Relaxed structures from a DFT study of Pb on Si's site at the quadruple Shockley stacking fault (4,4) on (0001) in SiC (P63mc); 4H polytype

They can include metastable forms, forms that only their symmetry keeps from distorting, and reference structures, such as a clean host or a free molecule. Many lattices were held, and may come from another functional. Learned potentials proposed many of the starting structures, and made any amorphous part.

A periodic cell with the fault and a point defect at one site (144 C, 1 Pb and 143 Si atoms), relaxed in r2SCAN:
288
Lattice="9.2277 -5.3276 0 0 10.6552 0 0 0 30.1986" pbc="T T T"
Si 4.614 -2.664 0.016
Si 7.689 -2.664 0.015
Si 0 0 0.015
Si 3.077 0 0.015
Si 6.152 0 0.018
Si 1.539 2.664 0.015
Si 4.614 2.664 0.016
Si 7.69 2.663 0.015
Si 0 5.327 0.016
Si 3.076 5.327 0.018
Si 6.151 5.327 0.015
Si 1.538 7.99 0.015
C 4.614 -2.664 1.906
C 7.69 -2.665 1.906
C 0 -0.001 1.905
C 3.076 -0.001 1.906
C 6.152 -0.001 1.907
C 1.539 2.663 1.906
C 4.614 2.663 1.906
C 7.69 2.663 1.905
C 0 5.326 1.906
C 3.076 5.327 1.907
C 6.152 5.327 1.906
C 1.538 7.99 1.905
Si 6.152 -3.553 2.529
Si 1.538 -0.889 2.528
Si 4.614 -0.889 2.529
Si 7.69 -0.889 2.529
Si 0 1.775 2.528
Si 3.076 1.775 2.529
Si 6.152 1.775 2.529
Si 1.538 4.439 2.529
Si 4.614 4.439 2.529
Si 7.69 4.439 2.528
Si 0 7.103 2.529
Si 3.076 7.103 2.529
C 6.153 -3.553 4.413
C 1.539 -0.889 4.413
C 4.614 -0.889 4.413
C 7.691 -0.889 4.413
C 0.001 1.775 4.413
C 3.077 1.775 4.413
C 6.153 1.775 4.413
C 1.539 4.438 4.413
C 4.615 4.439 4.413
C 7.691 4.439 4.413
C 0.001 7.102 4.413
C 3.077 7.103 4.413
Si 7.691 -4.441 5.043
Si 3.076 -1.777 5.043
Si 6.152 -1.777 5.043
Si 1.539 0.887 5.043
Si 4.615 0.887 5.043
Si 7.691 0.887 5.043
Si 0.001 3.55 5.043
Si 3.077 3.551 5.043
Si 6.153 3.551 5.043
Si 1.539 6.214 5.043
Si 4.615 6.215 5.043
Si 0.001 8.878 5.043
C 7.691 -4.441 6.934
C 3.076 -1.777 6.933
C 6.153 -1.777 6.933
C 1.539 0.887 6.934
C 4.615 0.887 6.933
C 7.691 0.887 6.933
C 0.001 3.55 6.933
C 3.077 3.55 6.933
C 6.153 3.551 6.933
C 1.539 6.214 6.933
C 4.615 6.215 6.933
C 0.001 8.878 6.934
Si 6.153 -3.553 7.557
Si 1.539 -0.889 7.558
Si 4.614 -0.889 7.556
Si 7.691 -0.889 7.556
Si 0.001 1.774 7.558
Si 3.077 1.775 7.557
Si 6.153 1.775 7.556
Si 1.539 4.438 7.556
Si 4.615 4.438 7.556
Si 7.691 4.439 7.558
Si 0.001 7.102 7.557
Si 3.077 7.103 7.556
C 6.153 -3.553 9.442
C 1.539 -0.889 9.443
C 4.614 -0.889 9.44
C 7.691 -0.889 9.441
C 0.001 1.775 9.443
C 3.077 1.775 9.442
C 6.153 1.775 9.44
C 1.539 4.438 9.44
C 4.615 4.439 9.44
C 7.691 4.439 9.443
C 0.001 7.103 9.442
C 3.077 7.103 9.44
Si 4.614 -2.664 10.067
Si 7.691 -2.665 10.068
Si 0.001 -0.001 10.069
Si 3.077 -0.001 10.068
Si 6.153 -0.001 10.064
Si 1.539 2.663 10.068
Si 4.615 2.663 10.067
Si 7.691 2.663 10.068
Si 0.001 5.326 10.067
Si 3.077 5.327 10.064
Si 6.153 5.327 10.068
Si 1.539 7.991 10.068
C 6.153 -0.001 11.946
C 3.077 5.327 11.946
C 4.614 -2.664 11.952
C 7.691 -2.664 11.954
C 0.001 0 11.956
C 3.077 0 11.954
C 1.539 2.663 11.954
C 4.615 2.664 11.952
C 7.691 2.663 11.954
C 0.001 5.326 11.952
C 6.153 5.327 11.954
C 1.539 7.991 11.954
Si 7.69 -4.44 12.58
Si 3.077 -1.776 12.579
Si 6.152 -1.774 12.575
Si 1.539 0.888 12.58
Si 4.618 0.887 12.575
Si 7.689 0.885 12.575
Si 0.001 3.551 12.579
Si 3.078 3.554 12.575
Si 6.153 3.551 12.579
Si 1.541 6.213 12.575
Si 4.612 6.214 12.574
Si 0.001 8.878 12.58
C 7.688 -4.438 14.467
C 3.076 -1.776 14.465
C 6.15 -1.771 14.457
C 1.541 0.889 14.467
C 4.62 0.887 14.457
C 7.688 0.883 14.457
C 0.001 3.551 14.465
C 3.079 3.556 14.457
C 6.153 3.552 14.465
C 1.542 6.21 14.457
C 4.609 6.215 14.457
C 0.001 8.876 14.467
Si 6.14 -3.545 15.08
Si 1.539 -0.889 15.096
Si 4.613 -0.885 15.094
Si 7.688 -0.891 15.095
Si 0.001 1.776 15.096
Si 3.09 1.783 15.08
Si 6.156 1.775 15.094
Si 1.541 4.436 15.094
Si 4.616 4.442 15.094
Si 7.69 4.439 15.096
Si 0.001 7.088 15.08
Si 3.073 7.103 15.094
C 6.124 -3.536 16.957
C 1.536 -0.887 16.993
C 4.609 -0.881 16.988
C 7.687 -0.897 16.988
C 0 1.773 16.993
C 3.105 1.792 16.957
C 6.161 1.777 16.988
C 1.542 4.431 16.988
C 4.62 4.446 16.988
C 7.692 4.44 16.993
C 0 7.07 16.957
C 3.067 7.104 16.988
Si 7.652 -4.418 17.575
Si 3.073 -1.774 17.617
Si 6.141 -1.771 17.613
Si 1.577 0.91 17.575
Si 4.625 0.894 17.613
Si 7.691 0.875 17.613
Si 0 3.547 17.617
Si 3.088 3.557 17.613
Si 6.156 3.553 17.617
Si 1.538 6.203 17.613
Si 4.604 6.222 17.613
Si 0.001 8.834 17.575
C 7.477 -4.318 19.418
C 1.75 1.01 19.418
C 0 8.633 19.418
C 3.067 -1.771 19.508
C 6.122 -1.75 19.505
C 7.682 0.848 19.505
C 4.652 0.901 19.505
C 0 3.54 19.508
C 3.106 3.577 19.505
C 6.161 3.557 19.508
C 1.546 6.176 19.505
C 4.576 6.228 19.505
Si 4.603 -2.658 20.137
Si 7.651 -2.622 20.13
Pb 0 -0.001 20.143
Si 3.132 0.012 20.129
Si 6.152 0 20.137
Si 7.673 2.608 20.13
Si 1.577 2.705 20.129
Si 4.625 2.67 20.137
Si 0 5.315 20.137
Si 3.076 5.327 20.136
Si 6.096 5.34 20.129
Si 1.556 7.936 20.13
C 4.613 -2.664 22.028
C 7.69 -2.665 22.027
C 3.074 0 22.027
C 6.152 0 22.03
C 1.537 2.662 22.027
C 4.614 2.664 22.028
C 7.691 2.665 22.027
C 0 5.327 22.028
C 3.076 5.327 22.03
C 6.153 5.327 22.027
C 1.537 7.992 22.027
C 0 0 22.298
Si 6.151 -3.552 22.657
Si 1.56 -0.901 22.715
Si 4.614 -0.889 22.659
Si 7.69 -0.887 22.659
Si 0 1.801 22.715
Si 3.076 1.776 22.657
Si 6.151 1.775 22.659
Si 1.538 4.44 22.659
Si 4.613 4.439 22.659
Si 7.668 4.427 22.715
Si 0 7.103 22.657
Si 3.077 7.103 22.659
C 6.153 -3.553 24.547
C 4.615 -0.89 24.548
C 7.691 -0.886 24.548
C 3.075 1.775 24.547
C 6.149 1.775 24.548
C 1.537 4.442 24.548
C 4.612 4.437 24.548
C 0 7.104 24.547
C 3.079 7.103 24.548
C 1.557 -0.899 24.588
C 0 1.797 24.588
C 7.67 4.428 24.588
Si 7.687 -4.438 25.193
Si 3.088 -1.783 25.199
Si 6.154 -1.776 25.179
Si 1.541 0.889 25.193
Si 4.613 0.885 25.179
Si 7.688 0.889 25.179
Si 6.14 3.545 25.199
Si 0 3.565 25.199
Si 3.073 3.552 25.179
Si 1.54 6.217 25.179
Si 4.615 6.213 25.179
Si 0 8.876 25.193
C 7.689 -4.44 27.081
C 3.083 -1.78 27.085
C 6.154 -1.776 27.072
C 1.539 0.888 27.081
C 4.613 0.886 27.072
C 7.689 0.889 27.072
C 6.145 3.547 27.085
C 0 3.559 27.085
C 3.074 3.551 27.072
C 1.539 6.217 27.072
C 4.615 6.213 27.072
C 0 8.877 27.081
Si 6.151 -3.552 27.699
Si 1.54 -0.89 27.701
Si 4.617 -0.889 27.701
Si 7.689 -0.885 27.701
Si 0 1.778 27.701
Si 3.077 1.776 27.699
Si 6.15 1.773 27.701
Si 1.539 4.442 27.701
Si 4.611 4.439 27.701
Si 7.687 4.438 27.701
Si 0 7.102 27.699
Si 3.078 7.1 27.701
C 6.151 -3.552 29.584
C 1.539 -0.889 29.585
C 4.615 -0.888 29.585
C 7.689 -0.888 29.585
C 0 1.776 29.585
C 3.077 1.776 29.583
C 6.152 1.774 29.585
C 1.539 4.44 29.585
C 4.613 4.44 29.585
C 7.689 4.439 29.585
C 0 7.102 29.583
C 3.076 7.101 29.585

A periodic cell with the fault and a point defect at one site (144 C, 1 Pb and 143 Si atoms), relaxed in r2SCAN:
288
Lattice="9.2277 -5.3276 0 0 10.6552 0 0 0 30.1986" pbc="T T T"
C 3.075 -0.245 1.809
C 1.326 2.785 1.809
C 4.825 2.785 1.809
C 7.651 -2.654 1.894
C 0.009 0.005 1.891
C 6.141 0.005 1.891
C 9.199 0.027 1.894
C 7.727 2.674 1.894
C 3.075 5.316 1.891
C 6.179 5.355 1.894
C 1.527 7.953 1.894
C 4.624 7.953 1.894
Si 6.151 -3.552 2.525
Si 9.172 -3.541 2.516
Si 4.631 -0.942 2.516
Si 7.68 -0.883 2.52
Pb 3.075 1.775 2.547
Si 6.207 1.787 2.516
Si 7.699 4.445 2.52
Si 1.5 4.481 2.516
Si 4.651 4.481 2.516
Si 0 7.103 2.525
Si 3.075 7.092 2.52
Si 1.52 9.713 2.516
C 6.151 -3.552 4.415
C 1.538 -0.887 4.414
C 4.612 -0.887 4.413
C 7.688 -0.888 4.413
C 0.001 1.776 4.413
C 6.15 1.776 4.413
C 1.538 4.438 4.413
C 4.613 4.438 4.414
C 7.69 4.44 4.413
C -0.001 7.103 4.415
C 3.075 7.102 4.413
C 3.075 1.775 4.694
Si 6.152 -1.778 5.049
Si 9.227 -1.776 5.05
Si 7.691 0.888 5.049
Si 6.152 3.552 5.05
Si 1.536 6.216 5.049
Si 4.614 6.216 5.049
Si 7.688 6.215 5.049
Si -0.001 8.878 5.049
Si 3.075 8.878 5.05
Si 1.513 0.873 5.109
Si 4.638 0.874 5.109
Si 3.075 3.579 5.109
C 3.076 -1.774 6.946
C 6.153 -1.778 6.944
C 7.692 0.887 6.944
C 0.002 3.55 6.946
C 6.149 3.55 6.947
C 9.226 3.549 6.944
C 1.537 6.217 6.944
C 4.614 6.217 6.944
C 7.687 6.214 6.944
C 1.517 0.876 6.986
C 4.634 0.876 6.986
C 3.076 3.575 6.986
Si 6.152 -3.552 7.569
Si 9.218 -3.552 7.585
Si 4.618 -0.896 7.585
Si 7.69 -0.889 7.57
Si 3.076 1.775 7.578
Si 6.161 1.775 7.585
Si 1.533 4.447 7.585
Si 4.618 4.447 7.585
Si 7.688 4.439 7.57
Si 0 7.103 7.569
Si 3.076 7.104 7.57
Si 1.533 9.759 7.585
C 6.152 -3.552 9.457
C 9.223 -3.549 9.467
C 4.614 -0.894 9.467
C 7.688 -0.888 9.457
C 3.076 1.775 9.464
C 6.157 1.778 9.467
C 1.533 4.442 9.467
C 4.618 4.442 9.467
C 7.691 4.44 9.457
C 0 7.103 9.457
C 3.076 7.102 9.457
C 1.538 9.761 9.467
Si 7.687 -2.662 10.088
Si 0 -0.001 10.087
Si 3.076 -0.002 10.088
Si 6.152 -0.001 10.087
Si 9.224 0.001 10.088
Si 1.536 2.664 10.088
Si 4.615 2.664 10.088
Si 7.692 2.665 10.088
Si 3.076 5.327 10.087
Si 6.155 5.329 10.088
Si 1.538 7.988 10.088
Si 4.613 7.987 10.088
C 7.688 -2.663 11.973
C 0 0 11.973
C 3.076 -0.001 11.973
C 6.152 0 11.973
C 9.226 0 11.973
C 1.537 2.664 11.973
C 4.614 2.664 11.973
C 7.691 2.665 11.973
C 3.076 5.327 11.972
C 6.153 5.328 11.973
C 1.538 7.989 11.973
C 4.614 7.989 11.973
Si 7.69 -4.439 12.598
Si 6.151 -1.776 12.598
Si 9.227 -1.776 12.597
Si 1.538 0.888 12.597
Si 4.614 0.888 12.597
Si 7.689 0.888 12.598
Si 3.076 3.551 12.597
Si 6.153 3.552 12.597
Si 1.537 6.214 12.598
Si 4.614 6.214 12.598
Si 0.001 8.879 12.598
Si 3.076 8.878 12.597
C 7.69 -4.44 14.482
C 3.076 -1.776 14.482
C 6.152 -1.776 14.482
C 1.538 0.888 14.482
C 4.614 0.888 14.482
C 7.69 0.888 14.482
C 0 3.552 14.482
C 3.076 3.552 14.482
C 6.152 3.552 14.482
C 1.538 6.215 14.482
C 4.614 6.215 14.482
C 0.001 8.879 14.482
Si 6.152 -3.552 15.112
Si 1.538 -0.888 15.112
Si 4.614 -0.888 15.112
Si 7.69 -0.888 15.111
Si 0 1.776 15.112
Si 3.076 1.776 15.111
Si 6.152 1.776 15.112
Si 1.538 4.439 15.112
Si 4.614 4.439 15.112
Si 7.69 4.44 15.111
Si 0 7.103 15.112
Si 3.076 7.103 15.111
C 6.152 -3.552 17.002
C 1.538 -0.888 17.002
C 4.614 -0.888 17.002
C 7.69 -0.888 17.001
C 0 1.776 17.002
C 3.076 1.776 17.002
C 6.152 1.776 17.002
C 1.538 4.44 17.002
C 4.614 4.44 17.002
C 7.69 4.44 17.001
C 0 7.103 17.002
C 3.076 7.104 17.001
Si 7.69 -4.44 17.625
Si 3.076 -1.776 17.625
Si 6.152 -1.776 17.625
Si 1.538 0.888 17.625
Si 4.614 0.888 17.625
Si 7.69 0.888 17.625
Si 0 3.552 17.625
Si 3.076 3.552 17.625
Si 6.152 3.552 17.625
Si 1.538 6.216 17.625
Si 4.614 6.216 17.625
Si 0 8.879 17.625
C 7.69 -4.44 19.509
C 3.076 -1.775 19.509
C 6.152 -1.776 19.509
C 1.538 0.888 19.51
C 4.614 0.888 19.51
C 7.69 0.888 19.509
C 0.001 3.552 19.509
C 3.076 3.552 19.51
C 6.152 3.552 19.509
C 1.538 6.216 19.509
C 4.614 6.216 19.509
C 0 8.88 19.509
Si 4.614 -2.663 20.134
Si 7.69 -2.664 20.134
Si 0 0 20.135
Si 3.076 0 20.135
Si 6.152 0 20.135
Si 1.538 2.664 20.135
Si 4.614 2.664 20.135
Si 7.69 2.664 20.134
Si 0.001 5.328 20.134
Si 3.076 5.328 20.135
Si 6.152 5.328 20.134
Si 1.538 7.992 20.134
C 4.614 -2.663 22.019
C 7.691 -2.664 22.019
C 0.001 0 22.02
C 3.076 0 22.021
C 6.152 0 22.02
C 1.539 2.664 22.021
C 4.614 2.664 22.021
C 7.69 2.664 22.019
C 0.001 5.327 22.019
C 3.076 5.328 22.02
C 6.152 5.327 22.019
C 1.538 7.992 22.019
Si 6.152 -3.552 22.642
Si 1.538 -0.888 22.645
Si 4.614 -0.888 22.645
Si 7.69 -0.888 22.643
Si 0.001 1.776 22.645
Si 3.076 1.776 22.646
Si 6.152 1.776 22.645
Si 1.539 4.44 22.645
Si 4.614 4.44 22.645
Si 7.69 4.44 22.643
Si 0 7.104 22.642
Si 3.076 7.104 22.643
C 6.152 -3.552 24.526
C 1.538 -0.888 24.53
C 4.614 -0.888 24.53
C 7.691 -0.888 24.526
C 0 1.775 24.53
C 3.076 1.776 24.531
C 6.152 1.775 24.53
C 1.539 4.44 24.53
C 4.614 4.44 24.53
C 7.689 4.439 24.526
C 0 7.103 24.526
C 3.076 7.104 24.526
Si 3.076 -1.777 25.159
Si 6.154 -1.777 25.156
Si 1.539 0.888 25.162
Si 4.613 0.888 25.162
Si 7.692 0.886 25.156
Si 0 3.552 25.159
Si 3.076 3.551 25.162
Si 6.153 3.552 25.159
Si 9.226 3.551 25.156
Si 1.539 6.218 25.156
Si 4.614 6.218 25.156
Si 7.688 6.214 25.156
C 3.076 -1.776 27.049
C 6.156 -1.778 27.045
C 7.694 0.884 27.045
C 9.223 3.55 27.045
C 0 3.551 27.049
C 6.152 3.552 27.049
C 1.539 6.22 27.045
C 4.613 6.221 27.045
C 7.686 6.212 27.045
C 1.538 0.888 27.055
C 4.614 0.888 27.055
C 3.076 3.552 27.055
Si 6.152 -3.552 27.671
Si 9.22 -3.555 27.666
Si 4.62 -0.893 27.666
Si 7.691 -0.889 27.675
Si 3.076 1.776 27.688
Si 6.159 1.773 27.666
Si 1.537 4.448 27.666
Si 4.615 4.448 27.666
Si 7.688 4.439 27.675
Si 0 7.103 27.671
Si 3.076 7.105 27.675
Si 1.531 9.762 27.666
C 9.211 -3.557 29.544
C 4.626 -0.9 29.544
C 6.168 1.771 29.544
C 1.534 4.456 29.544
C 4.617 4.456 29.544
C 1.525 9.756 29.544
C 6.151 -3.552 29.556
C 7.689 -0.888 29.563
C 3.076 1.776 29.593
C 7.689 4.439 29.563
C 0 7.103 29.556
C 3.075 7.103 29.563
Si 7.681 -2.663 30.195
Si 0.001 0 30.19
Si 3.076 -0.045 30.159
Si 6.15 0 30.19
Si 9.222 0.007 30.195
Si 1.499 2.686 30.159
Si 4.653 2.686 30.159
Si 7.698 2.665 30.195
Si 3.075 5.326 30.19
Si 6.157 5.334 30.195
Si 1.534 7.983 30.195
Si 4.617 7.983 30.195

A periodic cell with the fault and a point defect at one site (144 C, 1 Pb and 143 Si atoms), relaxed in r2SCAN:
288
Lattice="9.2277 -5.3276 0 0 10.6552 0 0 0 30.1986" pbc="T T T"
Si 4.627 -2.67 0.005
Si 7.678 -2.606 -0.001
Pb 0 0.001 0.013
Si 3.132 -0.017 -0.001
Si 6.152 0.001 0.005
Si 7.647 2.626 -0.001
Si 1.55 2.722 -0.001
Si 4.601 2.657 0.005
Si 0 5.344 0.005
Si 3.076 5.329 0.005
Si 6.097 5.311 -0.001
Si 1.581 7.953 -0.001
C 4.618 -2.665 1.902
C 7.696 -2.662 1.901
C 3.075 -0.004 1.901
C 6.152 0.001 1.903
C 1.533 2.666 1.901
C 4.611 2.663 1.902
C 7.686 2.669 1.901
C 0 5.333 1.902
C 3.076 5.329 1.903
C 6.154 5.323 1.901
C 1.542 7.997 1.901
C 0.001 0.001 2.169
Si 6.156 -3.553 2.526
Si 4.617 -0.89 2.531
Si 7.692 -0.884 2.531
Si 3.073 1.775 2.526
Si 6.148 1.776 2.531
Si 1.537 4.444 2.531
Si 4.612 4.438 2.531
Si 0.001 7.109 2.526
Si 3.08 7.104 2.531
Si 1.561 -0.9 2.591
Si 0.001 1.803 2.591
Si 7.667 4.427 2.591
C 6.155 -3.553 4.417
C 4.617 -0.89 4.42
C 7.692 -0.884 4.42
C 3.074 1.775 4.417
C 6.149 1.776 4.42
C 1.537 4.444 4.42
C 4.612 4.438 4.42
C 0.001 7.107 4.417
C 3.08 7.104 4.42
C 1.557 -0.898 4.462
C 0.001 1.798 4.462
C 7.672 4.43 4.462
Si 7.688 -4.437 5.067
Si 3.089 -1.782 5.072
Si 6.156 -1.775 5.051
Si 1.541 0.89 5.067
Si 4.613 0.886 5.051
Si 7.689 0.891 5.051
Si 6.14 3.545 5.072
Si 0.001 3.566 5.071
Si 3.073 3.552 5.051
Si 1.54 6.219 5.051
Si 4.616 6.214 5.051
Si 0.001 8.877 5.067
C 6.155 -1.775 6.944
C 4.613 0.887 6.944
C 7.69 0.891 6.944
C 3.074 3.552 6.944
C 1.54 6.218 6.944
C 4.616 6.214 6.944
C 7.689 -4.439 6.955
C 3.084 -1.78 6.958
C 1.54 0.889 6.955
C 6.145 3.548 6.958
C 0.001 3.561 6.957
C 0.001 8.879 6.954
Si 6.152 -3.551 7.572
Si 1.541 -0.889 7.574
Si 4.618 -0.888 7.574
Si 7.689 -0.884 7.574
Si 0.001 1.779 7.574
Si 3.077 1.777 7.572
Si 6.15 1.774 7.574
Si 1.54 4.444 7.574
Si 4.611 4.439 7.574
Si 7.688 4.439 7.574
Si 0.001 7.103 7.572
Si 3.079 7.101 7.574
C 6.152 -3.551 9.457
C 1.539 -0.888 9.458
C 4.616 -0.887 9.458
C 7.689 -0.887 9.458
C 0.001 1.777 9.458
C 3.077 1.777 9.457
C 6.152 1.774 9.458
C 1.54 4.441 9.458
C 4.613 4.44 9.458
C 7.69 4.439 9.458
C 0.001 7.103 9.457
C 3.077 7.102 9.458
Si 4.614 -2.664 10.083
Si 7.69 -2.663 10.083
Si 0.001 0 10.083
Si 3.077 0 10.083
Si 6.153 0 10.085
Si 1.539 2.664 10.083
Si 4.615 2.664 10.083
Si 7.69 2.663 10.083
Si 0.001 5.328 10.083
Si 3.077 5.328 10.085
Si 6.152 5.328 10.083
Si 1.539 7.991 10.083
C 4.614 -2.664 11.968
C 7.69 -2.664 11.968
C 0.001 0 11.968
C 3.077 0 11.968
C 6.152 0 11.97
C 1.539 2.664 11.968
C 4.615 2.664 11.968
C 7.69 2.663 11.968
C 0.001 5.327 11.968
C 3.077 5.328 11.97
C 6.152 5.328 11.968
C 1.539 7.991 11.968
Si 7.69 -4.44 12.593
Si 3.076 -1.776 12.593
Si 6.152 -1.776 12.593
Si 1.538 0.888 12.593
Si 4.614 0.888 12.593
Si 7.69 0.888 12.593
Si 0.001 3.552 12.593
Si 3.077 3.552 12.593
Si 6.152 3.552 12.593
Si 1.538 6.215 12.593
Si 4.615 6.216 12.593
Si 0.001 8.879 12.593
C 7.69 -4.44 14.477
C 3.076 -1.776 14.477
C 6.152 -1.776 14.478
C 1.538 0.888 14.477
C 4.614 0.888 14.478
C 7.69 0.888 14.478
C 0.001 3.551 14.477
C 3.076 3.551 14.478
C 6.152 3.552 14.477
C 1.538 6.216 14.478
C 4.615 6.215 14.478
C 0.001 8.879 14.477
Si 6.153 -3.552 15.107
Si 1.539 -0.888 15.107
Si 4.614 -0.888 15.107
Si 7.69 -0.888 15.107
Si 0.001 1.776 15.107
Si 3.076 1.775 15.107
Si 6.152 1.776 15.107
Si 1.538 4.44 15.107
Si 4.614 4.439 15.107
Si 7.69 4.439 15.107
Si 0.001 7.104 15.107
Si 3.077 7.103 15.107
C 6.153 -3.552 16.997
C 1.538 -0.888 16.998
C 4.614 -0.888 16.997
C 7.69 -0.888 16.997
C 0.001 1.776 16.998
C 3.076 1.776 16.997
C 6.152 1.776 16.997
C 1.538 4.44 16.997
C 4.614 4.439 16.997
C 7.69 4.44 16.998
C 0.001 7.104 16.997
C 3.077 7.104 16.997
Si 7.691 -4.44 17.621
Si 3.076 -1.776 17.621
Si 6.153 -1.776 17.62
Si 1.538 0.888 17.621
Si 4.614 0.888 17.62
Si 7.69 0.888 17.62
Si 0.001 3.552 17.621
Si 3.076 3.551 17.62
Si 6.152 3.552 17.621
Si 1.538 6.216 17.62
Si 4.615 6.215 17.62
Si 0.001 8.88 17.622
C 7.69 -4.439 19.506
C 3.076 -1.775 19.506
C 6.152 -1.776 19.504
C 1.538 0.888 19.506
C 4.614 0.888 19.505
C 7.69 0.889 19.504
C 0 3.552 19.506
C 3.076 3.552 19.505
C 6.152 3.552 19.506
C 1.538 6.217 19.504
C 4.615 6.216 19.504
C 0 8.88 19.507
Si 4.615 -2.664 20.131
Si 7.69 -2.663 20.132
Si 0 0 20.133
Si 3.076 0 20.132
Si 6.152 0 20.128
Si 1.538 2.664 20.132
Si 4.614 2.664 20.131
Si 7.69 2.664 20.132
Si 0 5.329 20.131
Si 3.076 5.328 20.128
Si 6.152 5.328 20.132
Si 1.538 7.992 20.132
C 4.615 -2.664 22.016
C 7.69 -2.663 22.018
C 0 0.001 22.019
C 3.076 0.001 22.018
C 6.152 0.001 22.011
C 1.538 2.665 22.018
C 4.613 2.664 22.016
C 7.689 2.664 22.018
C 0 5.329 22.016
C 3.076 5.328 22.01
C 6.152 5.328 22.018
C 1.538 7.992 22.018
Si 6.152 -3.551 22.643
Si 1.538 -0.887 22.644
Si 4.617 -0.887 22.638
Si 7.688 -0.885 22.638
Si 0 1.777 22.644
Si 3.076 1.776 22.643
Si 6.151 1.774 22.638
Si 1.54 4.443 22.639
Si 4.611 4.441 22.639
Si 7.689 4.44 22.644
Si 0 7.105 22.643
Si 3.077 7.102 22.639
C 6.152 -3.551 24.529
C 1.541 -0.889 24.53
C 4.62 -0.887 24.521
C 7.687 -0.882 24.521
C 0 1.78 24.53
C 3.075 1.776 24.529
C 6.149 1.771 24.521
C 1.541 4.446 24.521
C 4.608 4.441 24.521
C 7.687 4.439 24.53
C 0 7.105 24.529
C 3.079 7.099 24.521
Si 3.089 -1.782 25.144
Si 6.139 3.545 25.144
Si 0 3.567 25.144
Si 7.689 -4.439 25.16
Si 6.156 -1.775 25.158
Si 1.538 0.889 25.16
Si 4.612 0.886 25.158
Si 7.688 0.892 25.158
Si 3.072 3.553 25.159
Si 1.54 6.22 25.158
Si 4.616 6.213 25.159
Si 0 8.88 25.16
C 3.104 -1.791 27.021
C 6.124 3.536 27.021
C 0 3.585 27.021
C 7.692 -4.44 27.056
C 6.161 -1.777 27.053
C 1.536 0.888 27.056
C 4.608 0.882 27.053
C 7.687 0.898 27.052
C 3.067 3.551 27.053
C 1.541 6.225 27.053
C 4.62 6.209 27.053
C 0 8.883 27.056
Si 1.576 -0.909 27.638
Si 0 1.82 27.638
Si 7.652 4.419 27.638
Si 6.156 -3.553 27.682
Si 4.625 -0.894 27.676
Si 7.691 -0.874 27.676
Si 3.072 1.774 27.682
Si 6.14 1.771 27.676
Si 4.604 4.433 27.676
Si 1.537 4.453 27.676
Si 0 7.109 27.682
Si 3.088 7.099 27.676
C 1.751 -1.01 29.48
C 0 2.022 29.48
C 7.478 4.318 29.48
C 6.164 -3.558 29.573
C 4.653 -0.901 29.567
C 7.683 -0.846 29.567
C 3.064 1.77 29.573
C 6.12 1.75 29.567
C 4.575 4.426 29.567
C 1.545 4.482 29.567
C 0 7.118 29.573
C 3.108 7.078 29.567
